Relaxed crystal structures

CsCdScSe3 (Cmcm), relaxed in r2SCAN+rVV10:
{"group": "Cmcm", "cell": {"a": 4.091, "b": 15.884, "c": 10.757}, "sites": [["Cs", "4c", 0, 0.2551, 0.25], ["Sc", "4a", 0, 0, 0], ["Cd", "4c", 0, 0.5437, 0.25], ["Se", "4c", 0, 0.9403, 0.25], ["Se", "8f", 0, 0.3845, 0.5357]]}

CsMgAlSe3 (Cmcm), relaxed in r2SCAN+rVV10:
{"group": "Cmcm", "cell": {"a": 3.946, "b": 16.054, "c": 10.686}, "sites": [["Cs", "4c", 0, 0.2592, 0.25], ["Mg", "4a", 0, 0, 0], ["Al", "4c", 0, 0.5398, 0.25], ["Se", "4c", 0, 0.9475, 0.25], ["Se", "8f", 0, 0.388, 0.5597]]}

CsCdScSe2S (Cmcm), relaxed in r2SCAN+rVV10:
{"group": "Cmcm", "cell": {"a": 4.057, "b": 15.657, "c": 10.555}, "sites": [["Cs", "4c", 0, 0.2609, 0.25], ["Sc", "4a", 0, 0, 0], ["Cd", "4c", 0, 0.5426, 0.25], ["S", "4c", 0, 0.9471, 0.25], ["Se", "8f", 0, 0.3825, 0.5337]]}

CsCuTiSe3 (Cmcm), relaxed in r2SCAN+rVV10:
{"group": "Cmcm", "cell": {"a": 3.759, "b": 15.922, "c": 9.926}, "sites": [["Cs", "4c", 0, 0.2526, 0.25], ["Ti", "4a", 0, 0, 0], ["Cu", "4c", 0, 0.5351, 0.25], ["Se", "4c", 0, 0.9425, 0.25], ["Se", "8f", 0, 0.3903, 0.5447]]}

CsMgScTeSe2 (Cmcm), relaxed in r2SCAN+rVV10:
{"group": "Cmcm", "cell": {"a": 4.152, "b": 16.528, "c": 11.094}, "sites": [["Cs", "4c", 0, 0.2406, 0.25], ["Sc", "4a", 0, 0, 0], ["Mg", "4c", 0, 0.5342, 0.25], ["Te", "4c", 0, 0.9279, 0.25], ["Se", "8f", 0, 0.3935, 0.5513]]}

CsScSnSe3 (Cmcm), relaxed in r2SCAN+rVV10:
{"group": "Cmcm", "cell": {"a": 3.912, "b": 18.87, "c": 10.982}, "sites": [["Cs", "4c", 0, 0.8222, 0.25], ["Sc", "4a", 0, 0, 0], ["Sn", "4c", 0, 0.6149, 0.25], ["Se", "4c", 0, 1.0171, 0.25], ["Se", "8f", 0, 0.4018, 0.4845]]}

CsPbScSe3 (Cmcm), relaxed in r2SCAN+rVV10:
{"group": "Cmcm", "cell": {"a": 3.956, "b": 18.963, "c": 11.064}, "sites": [["Cs", "4c", 0, 0.825, 0.25], ["Sc", "4a", 0, 0, 0], ["Pb", "4c", 0, 0.6162, 0.25], ["Se", "4c", 0, 0.0149, 0.25], ["Se", "8f", 0, 0.4027, 0.4805]]}

CsScSnSe3 (Cmcm), relaxed in r2SCAN:
{"group": "Cmcm", "cell": {"a": 3.944, "b": 19.222, "c": 11.035}, "sites": [["Cs", "4c", 0, 0.8247, 0.25], ["Sc", "4a", 0, 0, 0], ["Sn", "4c", 0, 0.6139, 0.25], ["Se", "4c", 0, 0.0182, 0.25], ["Se", "8f", 0, 0.4038, 0.4848]]}
